Relaxed structures: R-3 Y6WO12(10-11) on P3121 AlPO4(0001)

2 cells of Y6WO12(10-11) on 4 of AlPO4(0001), with [10-1-2] along [01-10]; the film is strained by +1.3% and +0.5% in the plane and −0.6% along its normal. The learned potential PET-MAD placed the film on the substrate, for up to three pairs of terminations. DFT then relaxed up to 6 Å on each side of the interface, with the rest of the substrate held and the rest of the film rigid, and the same atoms of each slab alone.

The interface (24 Al, 168 O, 24 P, 6 W and 36 Y atoms), relaxed in r2SCAN+rVV10:
258
Lattice="-7.3379 -4.2365 0 4.8919 -8.473 0 0 0 53.76" pbc="T T F"
O -2.361 -8.274 7.063
O -4.807 -4.038 7.063
O 2.926 -8.211 7.321
O 0.48 -3.975 7.321
O -3.511 -10.1 8.445
O 1.184 -9.879 8.415
P -2.73 -8.74 8.386
Al 4.187 -7.574 8.405
O -5.957 -5.863 8.445
O -1.262 -5.642 8.415
P -5.176 -4.503 8.386
Al 1.741 -3.338 8.405
P 1.972 -8.652 8.476
P -0.474 -4.415 8.476
O -1.421 -11.871 9.014
O -3.867 -7.634 9.014
O 1.276 -7.395 9.021
O -1.17 -3.158 9.021
O -1.676 -8.885 9.509
O -4.122 -4.649 9.509
O 3.298 -8.785 9.553
O 0.852 -4.549 9.553
Al -1.139 -10.412 10.196
Al -3.585 -6.176 10.196
Al 1.242 -6.166 10.241
Al -1.204 -1.93 10.241
O 0.343 -10.226 11.029
O -2.103 -5.99 11.029
O 2.772 -5.958 11.037
O 0.326 -1.721 11.037
O -2.251 -10.922 11.469
O -4.697 -6.685 11.469
O 0.216 -6.67 11.542
O -2.23 -2.434 11.542
P -1.178 -6.508 12.121
P 3.709 -6.5 12.109
P -3.624 -2.271 12.121
P 1.263 -2.264 12.109
O -1.656 -7.855 12.644
O 3.236 -7.855 12.644
O -4.102 -3.619 12.644
O 0.79 -3.619 12.644
O -3.6 -9.748 13.277
O 1.292 -9.748 13.277
O -6.046 -5.511 13.277
O -1.154 -5.511 13.277
Al -2.635 -8.473 13.946
Al 2.257 -8.473 13.946
Al -5.081 -4.237 13.946
Al -0.189 -4.237 13.946
O -1.154 -11.435 14.615
O -3.6 -7.198 14.615
O 1.292 -7.198 14.615
O -1.154 -2.962 14.615
O -1.656 -9.091 15.249
O 3.236 -9.091 15.249
O -4.102 -4.854 15.249
O 0.79 -4.854 15.249
P -1.127 -10.426 15.76
P -3.573 -6.189 15.76
P 1.319 -6.189 15.76
P -1.127 -1.952 15.76
O 0.293 -10.216 16.271
O -2.153 -5.979 16.271
O 2.739 -5.979 16.271
O 0.293 -1.743 16.271
O -1.988 -10.953 16.905
O -4.434 -6.717 16.905
O 0.458 -6.717 16.905
O -1.988 -2.48 16.905
Al -1.129 -6.518 17.574
Al 3.763 -6.518 17.574
Al -3.575 -2.282 17.574
Al 1.317 -2.282 17.574
O -1.75 -7.992 18.243
O 3.142 -7.992 18.243
O -4.196 -3.755 18.243
O 0.696 -3.755 18.243
O -3.529 -9.598 18.876
O 1.363 -9.598 18.876
O -5.975 -5.362 18.876
O -1.083 -5.362 18.876
P -2.638 -8.473 19.388
P 2.255 -8.473 19.388
P -5.083 -4.237 19.388
P -0.192 -4.237 19.388
O -1.083 -11.585 19.899
O -3.529 -7.348 19.899
O 1.363 -7.348 19.899
O -1.083 -3.112 19.899
O -1.75 -8.955 20.533
O 3.142 -8.955 20.533
O -4.196 -4.718 20.533
O 0.696 -4.718 20.533
Al -1.129 -10.428 21.202
Al -3.575 -6.191 21.202
Al 1.317 -6.191 21.202
Al -1.129 -1.955 21.202
O 0.458 -10.229 21.871
O -1.988 -5.993 21.871
O 2.904 -5.993 21.871
O 0.458 -1.756 21.871
O -2.153 -10.967 22.504
O -4.599 -6.73 22.504
O 0.293 -6.73 22.504
O -2.153 -2.494 22.504
P -6.017 -6.472 23.044
P -1.121 -6.526 23.008
P 3.767 -6.534 23.013
P -3.572 -2.238 23.036
O -1.613 -7.892 23.494
O 3.331 -7.91 23.512
O -4.171 -3.508 23.638
O 0.784 -3.539 23.646
O 1.321 -9.652 24.139
O -6.072 -5.401 24.137
O -3.607 -9.748 24.153
O -1.14 -5.521 24.152
Al -2.675 -8.422 24.753
Al 2.399 -8.51 24.857
Al -0.249 -4.223 24.887
Al -5.242 -4.079 24.907
O -3.559 -7.002 25.231
O 1.683 -7.027 25.373
O -1.395 -3.047 25.51
O -1.425 -11.399 25.724
O -4.235 -4.767 26.149
O -1.882 -8.968 26.223
O 0.716 -4.918 26.193
O 3.134 -9.189 26.307
P -3.509 -6.072 26.444
P 1.388 -6.221 26.621
P -1.308 -2.132 26.744
P -1.277 -10.285 26.789
O -2.054 -5.681 26.816
O 0.22 -10.103 27.064
O 0.046 -2.196 27.382
O 0.429 -7.118 27.472
O 2.604 -5.978 27.521
O -4.131 -6.781 27.64
O -2.31 -2.616 27.871
O -2.004 -10.503 28.117
Al -0.944 -6.163 28.091
Al -3.965 -2.321 28.54
Y -3.46 -8.743 28.842
O -0.026 -5.041 29.047
O -4.824 -3.706 29.12
Y 2.417 -7.77 29.252
O -1.965 -7.002 29.252
Y -0.513 -2.876 29.516
O -0.818 -0.506 29.523
Y -3.749 -5.491 29.615
O 1.034 -9.535 29.757
O -5.011 -7.44 30.001
O -3.595 -10.418 30.243
Y -1.831 -11.861 30.376
O -2.13 -4.204 30.446
Y -0.461 -6.109 30.966
O 1.488 -7.497 31.304
O -0.97 -8.32 31.477
O 0.232 -2.25 31.468
O -4.497 -5.495 31.7
O -0.101 -10.975 31.81
W 0.646 -9.252 31.773
W -5.369 -7.184 31.893
O 1.125 -4.75 32
O 2.3 -9.958 32.296
O -3.797 -8.068 32.379
O -2.621 -12.021 32.507
Y 3.156 -6.096 32.502
Y -2.876 -3.896 32.54
O -1.521 -5.711 32.774
Y -0.643 -1.309 33.537
O 0.217 -8.955 33.596
Y -1.888 -7.749 33.646
O 1.408 -2.608 33.672
Y -1.052 -11.229 34.054
Y 0.17 -4.823 34.145
O -2.661 -9.778 34.212
O -1.429 -3.322 34.167
O 1.984 -6.131 34.352
O -4.131 -4.012 34.352
O -0.571 -6.672 35.187
O -6.686 -4.553 35.187
O 2.837 -9.438 35.342
O -3.278 -7.32 35.342
Y 1.224 -7.962 35.453
Y -4.891 -5.844 35.453
Y -4.059 -9.326 35.932
Y -2.836 -2.971 35.932
O -0.064 -10.276 36.031
O 1.159 -3.921 36.031
O 2.87 -7.07 36.775
O -3.245 -4.952 36.775
Y -1.808 -6.705 36.982
Y -0.585 -0.35 36.982
O -2.209 -9.058 37.409
O -0.986 -2.703 37.409
O 0.283 -8.219 37.678
O -5.832 -6.101 37.678
W -0.555 -9.955 37.873
W 0.667 -3.6 37.873
O -1.399 -11.694 38.07
O -0.176 -5.339 38.07
O 2.321 -4.495 38.337
O -3.794 -2.376 38.337
Y 1.916 -6.85 38.764
Y -4.199 -4.732 38.764
O 3.352 -8.604 38.971
O -2.763 -6.486 38.971
O -1.05 -9.639 39.716
O 0.173 -3.284 39.716
Y -3.168 -8.467 39.815
Y -1.945 -2.112 39.815
Y -2.337 -11.949 40.292
Y -1.114 -5.595 40.292
O 3.388 -6.236 40.405
O -2.727 -4.118 40.405
O 0.683 -6.882 40.56
O -5.432 -4.764 40.56
O -1.873 -7.423 41.395
O -0.65 -1.068 41.395
O 1.536 -10.189 41.55
O -4.579 -8.071 41.55
Y -0.078 -8.714 41.66
Y 1.145 -2.359 41.66
Y 1.981 -5.868 42.142
Y -4.133 -3.749 42.142
O -1.343 -11.007 42.183
O -0.12 -4.652 42.183
O 1.546 -7.826 43.071
O -4.569 -5.708 43.071
Y 2.997 -9.501 43.16
Y -3.118 -7.382 43.16
O -3.486 -9.729 43.584
O -2.263 -3.374 43.584
O -0.945 -9 43.864
O 0.278 -2.645 43.864
W -1.74 -10.693 44.035
W -0.518 -4.338 44.035
O 4.627 -8.164 44.124
O -1.488 -6.045 44.124
O 1.093 -5.247 44.464
O -5.022 -3.129 44.464
Y 0.626 -7.647 45.238
Y -5.489 -5.529 45.238
O 2.176 -9.375 45.38
O -3.939 -7.256 45.38
Y -4.293 -9.366 45.635
Y -3.07 -3.011 45.635
O -2.342 -10.493 45.82
O -1.119 -4.138 45.82
Y 3.892 -8.262 46.278
Y -2.223 -6.144 46.278
O 2.225 -6.829 46.54
O -3.89 -4.711 46.54
O -0.878 -7.618 46.687
O 0.345 -1.264 46.687

The strained slab of R-3 Y6WO12(10-11) alone (72 O, 6 W and 36 Y atoms), relaxed in r2SCAN+rVV10:
114
Lattice="-7.3379 -4.2365 0 4.8919 -8.473 0 0 0 30.72" pbc="T T F"
O 0.986 -5.931 6.576
O -5.129 -3.813 6.576
O 4.005 -8.845 6.697
O -2.11 -6.727 6.697
Y 2.332 -7.414 6.949
Y -3.783 -5.296 6.949
O 1.23 -9.416 7.409
O -4.884 -7.298 7.409
Y -2.932 -8.431 7.583
Y -1.709 -2.076 7.582
O -3.293 -10.541 7.864
O -2.07 -4.186 7.864
Y -1.752 -12.26 8
Y -0.529 -5.904 8
O -0.981 -8.332 8.765
O 0.242 -1.978 8.765
O 1.61 -7.527 9.119
O -4.506 -5.408 9.118
W 0.634 -9.224 9.199
W -5.481 -7.106 9.198
O -0.146 -10.929 9.368
O 1.077 -4.574 9.368
O -3.733 -8.067 9.648
O -2.51 -1.712 9.648
Y 3.228 -6.167 10.071
Y -2.887 -4.049 10.071
O -2.66 -12.095 10.159
O -1.438 -5.74 10.159
O 0.224 -8.91 11.05
Y -1.87 -7.699 11.1
O 1.447 -2.555 11.05
Y -0.647 -1.345 11.1
Y -1.039 -11.212 11.552
Y 0.183 -4.858 11.552
O -2.644 -9.736 11.692
O -1.421 -3.381 11.692
O 1.984 -6.13 11.841
O -4.131 -4.012 11.841
O -0.572 -6.671 12.675
O -6.687 -4.553 12.675
O 2.837 -9.437 12.83
O -3.278 -7.319 12.83
Y 1.223 -7.962 12.941
Y -4.892 -5.843 12.941
Y -4.06 -9.325 13.42
Y -2.837 -2.97 13.42
O -0.064 -10.275 13.519
O 1.159 -3.92 13.519
O 2.869 -7.069 14.263
O -3.246 -4.951 14.263
Y -1.808 -6.704 14.47
Y -0.585 -0.349 14.47
O -2.21 -9.057 14.898
O -0.987 -2.703 14.898
O 0.283 -8.219 15.166
O -5.832 -6.1 15.166
W -0.556 -9.954 15.361
W 0.667 -3.6 15.361
O -1.399 -11.693 15.559
O -0.176 -5.338 15.559
O 2.32 -4.494 15.825
O -3.795 -2.376 15.825
Y 1.916 -6.849 16.252
Y -4.199 -4.731 16.252
O 3.351 -8.604 16.459
O -2.764 -6.485 16.459
O -1.051 -9.638 17.204
O 0.172 -3.283 17.204
Y -3.169 -8.466 17.303
Y -1.946 -2.111 17.303
Y -2.338 -11.949 17.781
Y -1.115 -5.594 17.781
O 3.388 -6.236 17.894
O -2.727 -4.117 17.894
O 0.682 -6.881 18.049
O -5.433 -4.763 18.049
O -1.873 -7.422 18.883
O -0.65 -1.067 18.883
O 1.536 -10.188 19.038
O -4.579 -8.07 19.038
Y -0.078 -8.713 19.149
Y 1.145 -2.358 19.149
Y 1.981 -5.867 19.63
Y -4.134 -3.749 19.63
O -1.344 -11.006 19.671
O -0.121 -4.651 19.671
Y 2.997 -9.5 20.648
O 1.545 -7.825 20.559
Y -3.118 -7.381 20.648
O -4.57 -5.707 20.559
O -3.487 -9.728 21.073
O -2.264 -3.373 21.073
O -0.945 -8.999 21.353
O 0.278 -2.644 21.353
W -1.741 -10.692 21.524
W -0.518 -4.337 21.524
O 4.626 -8.163 21.613
O -1.489 -6.045 21.613
O 1.093 -5.246 21.952
O -5.022 -3.128 21.952
Y 0.626 -7.646 22.726
Y -5.489 -5.528 22.726
O 2.175 -9.374 22.868
O -3.94 -7.256 22.868
Y -4.294 -9.365 23.124
Y -3.071 -3.011 23.124
O -2.342 -10.492 23.308
O -1.119 -4.137 23.308
Y 3.892 -8.262 23.766
Y -2.223 -6.143 23.766
O 2.224 -6.828 24.028
O -3.891 -4.71 24.028
O -0.878 -7.618 24.176
O 0.345 -1.263 24.176

The interface (24 Al, 168 O, 24 P, 6 W and 36 Y atoms), relaxed in r2SCAN+rVV10:
258
Lattice="-7.3379 -4.2365 0 4.8919 -8.473 0 0 0 53.76" pbc="T T F"
O -2.361 -8.274 6.869
O -4.807 -4.038 6.869
O 2.926 -8.211 7.127
O 0.48 -3.975 7.127
O 1.184 -9.879 8.221
P -2.73 -8.74 8.192
Al 4.187 -7.574 8.211
O -1.262 -5.642 8.221
P -5.176 -4.503 8.192
Al 1.741 -3.338 8.211
O -3.511 -10.1 8.251
P 1.972 -8.652 8.282
O -5.957 -5.863 8.251
P -0.474 -4.415 8.282
O -1.421 -11.871 8.82
O -3.867 -7.634 8.82
O 1.276 -7.395 8.828
O -1.17 -3.158 8.828
O -1.676 -8.885 9.315
O -4.122 -4.649 9.315
O 3.298 -8.785 9.359
O 0.852 -4.549 9.359
Al -1.139 -10.412 10.002
Al -3.585 -6.176 10.002
Al 1.242 -6.166 10.047
Al -1.204 -1.93 10.047
O 0.343 -10.226 10.835
O -2.103 -5.99 10.835
O 2.772 -5.958 10.843
O 0.326 -1.721 10.843
O -2.251 -10.922 11.275
O -4.697 -6.685 11.275
O 0.216 -6.67 11.348
O -2.23 -2.434 11.348
P -1.178 -6.508 11.927
P 3.709 -6.5 11.915
P -3.624 -2.271 11.927
P 1.263 -2.264 11.915
O -1.656 -7.855 12.45
O 3.236 -7.855 12.45
O -4.102 -3.619 12.45
O 0.79 -3.619 12.45
O -3.6 -9.748 13.083
O 1.292 -9.748 13.083
O -6.046 -5.511 13.083
O -1.154 -5.511 13.083
Al -2.635 -8.473 13.752
Al 2.257 -8.473 13.752
Al -5.081 -4.237 13.752
Al -0.189 -4.237 13.752
O -1.154 -11.435 14.421
O -3.6 -7.198 14.421
O 1.292 -7.198 14.421
O -1.154 -2.962 14.421
O -1.656 -9.091 15.055
O 3.236 -9.091 15.055
O -4.102 -4.854 15.055
O 0.79 -4.854 15.055
P -1.127 -10.426 15.566
P -3.573 -6.189 15.566
P 1.319 -6.189 15.566
P -1.127 -1.952 15.566
O 0.293 -10.216 16.078
O -2.153 -5.979 16.078
O 2.739 -5.979 16.078
O 0.293 -1.743 16.078
O -1.988 -10.953 16.711
O -4.434 -6.717 16.711
O 0.458 -6.717 16.711
O -1.988 -2.48 16.711
Al -1.129 -6.518 17.38
Al 3.763 -6.518 17.38
Al -3.575 -2.282 17.38
Al 1.317 -2.282 17.38
O -1.75 -7.992 18.049
O 3.142 -7.992 18.049
O -4.196 -3.755 18.049
O 0.696 -3.755 18.049
O -3.529 -9.598 18.683
O 1.363 -9.598 18.683
O -5.975 -5.362 18.683
O -1.083 -5.362 18.683
P -2.638 -8.473 19.194
P 2.255 -8.473 19.194
P -5.083 -4.237 19.194
P -0.192 -4.237 19.194
O -1.083 -11.585 19.705
O -3.529 -7.348 19.705
O 1.363 -7.348 19.705
O -1.083 -3.112 19.705
O -1.75 -8.955 20.339
O 3.142 -8.955 20.339
O -4.196 -4.718 20.339
O 0.696 -4.718 20.339
Al -1.129 -10.428 21.008
Al -3.575 -6.191 21.008
Al 1.317 -6.191 21.008
Al -1.129 -1.955 21.008
O 0.458 -10.229 21.677
O -1.988 -5.993 21.677
O 2.904 -5.993 21.677
O 0.458 -1.756 21.677
O -2.153 -10.967 22.31
O -4.599 -6.73 22.31
O 0.293 -6.73 22.31
O -2.153 -2.494 22.31
P -1.116 -6.513 22.81
P -3.571 -2.281 22.822
P 1.31 -2.321 22.836
P -3.584 -10.711 22.853
O -1.665 -7.877 23.195
O -4.186 -3.604 23.306
O 0.874 -3.672 23.422
O 3.223 -7.765 23.48
O -3.663 -9.615 23.923
O 1.356 -9.803 24.01
O -6.112 -5.512 23.96
O -1.081 -5.548 23.997
Al -2.759 -8.237 24.466
Al -5.424 -4.018 24.453
Al 2.31 -8.546 24.777
Al 0.026 -4.449 24.804
O -3.547 -6.716 24.889
O -1.531 -11.272 25.16
O -0.804 -3.086 25.449
O 1.023 -7.603 25.475
O -1.723 -8.816 25.716
O -4.447 -4.511 25.916
O 3.424 -9.242 25.957
P -3.902 -6.024 26.199
O 0.701 -5.299 26.219
P -1.582 -10.219 26.304
P -1.189 -2.142 26.582
P 0.844 -6.75 26.757
O -4.978 -6.768 26.893
O -0.162 -10.294 26.974
O -2.662 -5.677 27.011
O -2.523 -2.686 27.169
O -2.668 -10.463 27.285
Al -4.138 -3.307 27.295
O -0.484 -7.175 27.525
O 1.912 -7.112 27.746
O -0.251 -2.168 27.767
Al -1.896 -6.482 28.397
O -4.224 -3.716 28.924
Y 0.715 -8.83 29.028
Y -5.611 -7.002 29.033
O -3.077 -7.406 29.276
O 1.961 -4.813 29.256
Y -3.278 -9.734 29.353
Y -1.858 -3.136 29.54
O -1.381 -5.36 29.588
O 2.46 -9.614 29.813
O -2.744 -11.742 29.864
O -0.903 -9.66 30.288
O 0.088 -3.241 30.532
Y -5.691 -3.499 30.703
O 0.981 -7.608 30.765
O -5.118 -5.717 30.759
Y 0.596 -5.466 30.834
Y 3.128 -8.147 31.33
Y -3.011 -5.956 31.341
O 3.176 -5.706 31.479
O -2.893 -3.64 31.457
O -1.109 -6.578 32.134
O 0.15 -0.284 32.182
Y -0.328 -8.706 32.302
Y 0.915 -2.367 32.387
O 1.91 -9.561 32.813
O -4.12 -7.435 32.791
O -0.04 -11.301 32.975
O 1.189 -4.886 33.034
W -4.2 -9.325 33.263
W -3.018 -2.962 33.268
O -2.27 -9.433 33.444
O -1.085 -3.076 33.468
O -3.078 -4.851 33.742
O 3.063 -6.953 33.764
Y -2.023 -12.04 34.14
Y -0.813 -5.681 34.144
O -0.011 -7.801 34.352
O -6.126 -5.683 34.352
O -4.252 -8.743 35.096
O -3.029 -2.388 35.096
Y 1.907 -8.44 35.195
Y -4.208 -6.322 35.195
Y -1.607 -8.783 35.673
Y -0.384 -2.428 35.673
O 4.035 -8.767 35.786
O -2.08 -6.649 35.786
O -1.391 -10.983 35.941
O -0.168 -4.628 35.941
O 0.355 -9.041 36.775
O -5.76 -6.922 36.775
O 2.269 -7.021 36.93
O -3.846 -4.903 36.93
Y 1.798 -4.886 37.041
Y -4.316 -2.768 37.041
Y -2.94 -11.584 37.52
Y -1.717 -5.229 37.52
O -2.892 -9.164 37.619
O -1.669 -2.809 37.619
O 0.203 -5.865 38.363
O -5.912 -3.747 38.363
Y 1.002 -7.986 38.57
Y -5.113 -5.868 38.57
O 3.241 -8.815 38.998
O -2.874 -6.697 38.998
O 1.268 -10.555 39.266
O -4.847 -8.436 39.266
W -2.924 -8.578 39.461
W -1.701 -2.223 39.461
O -0.997 -8.717 39.659
O 0.226 -2.362 39.659
O -2.976 -10.457 39.925
O -1.753 -4.102 39.925
Y -0.734 -11.284 40.352
Y 0.489 -4.929 40.352
O 1.29 -7.05 40.56
O -4.824 -4.931 40.56
O -2.951 -7.991 41.304
O -1.728 -1.636 41.304
Y 3.208 -7.689 41.403
Y -2.907 -5.571 41.403
Y -0.222 -8.076 41.876
Y -6.336 -5.958 41.876
O -2.009 -12.313 41.984
O -0.786 -5.958 41.984
O -0.066 -10.271 42.139
O 1.157 -3.916 42.139
O 1.71 -8.258 42.994
O -4.405 -6.139 42.994
O 3.595 -6.267 43.219
O -2.52 -4.149 43.219
Y -4.197 -8.327 43.264
Y -2.974 -1.972 43.264
Y -1.635 -10.989 43.673
Y -0.412 -4.635 43.673
O -1.691 -8.595 43.766
O -0.468 -2.24 43.766
O 1.528 -4.886 44.646
O -4.587 -2.768 44.646
Y 2.432 -7.126 45.069
Y -3.683 -5.008 45.069
O 4.621 -8.062 45.294
O -1.494 -5.943 45.294
W -1.494 -7.827 45.425
O 0.332 -7.837 45.427
O -5.783 -5.719 45.427
W -0.271 -1.472 45.425
O 2.631 -9.689 45.501
O -3.484 -7.571 45.501
Y 0.741 -10.414 46.521
Y 1.964 -4.059 46.521
O -1.476 -9.14 46.652
O -0.253 -2.785 46.652
O 2.458 -5.976 46.892
O -3.657 -3.858 46.892

The strained slab of R-3 Y6WO12(10-11) alone (72 O, 6 W and 36 Y atoms), relaxed in r2SCAN+rVV10:
114
Lattice="-7.3379 -4.2365 0 4.8919 -8.473 0 0 0 32" pbc="T T F"
O 1.954 -5.085 7.052
O -4.161 -2.967 7.052
Y 0.696 -9.306 7.182
Y -5.418 -7.187 7.183
O 2.72 -9.62 7.627
O -3.395 -7.501 7.629
O -2.694 -11.745 7.731
Y -3.237 -9.667 7.69
O -1.471 -5.391 7.731
Y -2.014 -3.312 7.69
O -1.017 -9.677 8.485
O 0.206 -3.322 8.485
O 0.988 -7.79 8.736
O -5.127 -5.671 8.736
Y 0.452 -5.625 8.726
Y -5.663 -3.506 8.726
Y 3.15 -8.214 9.253
Y -2.965 -6.095 9.254
O 3.141 -5.817 9.547
O -2.973 -3.698 9.547
O -1.08 -6.629 10.196
O 0.143 -0.274 10.196
Y -0.316 -8.729 10.412
Y 0.907 -2.375 10.412
O 1.933 -9.586 10.826
O -4.182 -7.468 10.827
O -0.052 -11.293 11.066
O 1.171 -4.937 11.066
W -4.265 -9.343 11.356
W -3.042 -2.988 11.356
O -2.31 -9.442 11.498
O -1.087 -3.087 11.498
O 3.036 -6.948 11.881
O -3.079 -4.83 11.88
Y -2.057 -12.033 12.187
Y -0.834 -5.678 12.187
O -0.029 -7.803 12.412
O -6.144 -5.684 12.412
O -4.27 -8.744 13.156
O -3.047 -2.389 13.156
Y 1.889 -8.442 13.255
Y -4.226 -6.324 13.255
Y -1.626 -8.785 13.733
Y -0.403 -2.43 13.733
O 4.017 -8.768 13.845
O -2.098 -6.65 13.845
O -1.409 -10.985 14.001
O -0.186 -4.63 14.001
O 0.337 -9.042 14.835
O -5.778 -6.924 14.835
O 2.251 -7.022 14.99
O -3.864 -4.904 14.99
Y 1.78 -4.887 15.101
Y -4.335 -2.769 15.101
Y -2.958 -11.585 15.58
Y -1.735 -5.23 15.58
O -2.911 -9.165 15.679
O -1.688 -2.811 15.679
O 0.184 -5.867 16.423
O -5.931 -3.748 16.423
Y 0.984 -7.988 16.63
Y -5.131 -5.869 16.63
O 3.223 -8.817 17.058
O -2.892 -6.699 17.058
O 1.25 -10.556 17.326
O -4.865 -8.438 17.326
W -2.942 -8.579 17.521
W -1.719 -2.225 17.521
O -1.015 -8.719 17.719
O 0.208 -2.364 17.719
O -2.994 -10.458 17.985
O -1.771 -4.104 17.985
Y -0.752 -11.286 18.412
Y 0.471 -4.931 18.412
O 1.272 -7.051 18.619
O -4.843 -4.933 18.619
O -2.969 -7.993 19.364
O -1.746 -1.638 19.364
Y 3.19 -7.691 19.463
Y -2.925 -5.572 19.463
Y -0.24 -8.078 19.936
Y 0.983 -1.723 19.936
O -2.027 -12.315 20.044
O -0.804 -5.96 20.044
O -0.084 -10.273 20.198
O 1.139 -3.918 20.198
O 1.691 -8.259 21.054
O -4.423 -6.141 21.054
Y -4.215 -8.328 21.324
O 3.577 -6.268 21.279
O -2.538 -4.15 21.279
Y -2.992 -1.974 21.324
Y -1.653 -10.991 21.733
Y -0.43 -4.636 21.733
O -1.709 -8.596 21.826
O -0.486 -2.241 21.826
O 1.509 -4.887 22.706
O -4.606 -2.769 22.706
Y 2.413 -7.128 23.129
Y -3.701 -5.009 23.129
O 4.603 -8.063 23.354
O -1.512 -5.945 23.354
W -1.512 -7.829 23.485
O 0.314 -7.839 23.487
O -5.801 -5.721 23.487
W -0.29 -1.474 23.485
O 2.613 -9.69 23.561
O -3.502 -7.572 23.561
Y 0.722 -10.415 24.581
Y 1.945 -4.06 24.581
O -1.494 -9.141 24.712
O -0.271 -2.787 24.712
O 2.44 -5.977 24.951
O -3.675 -3.859 24.951
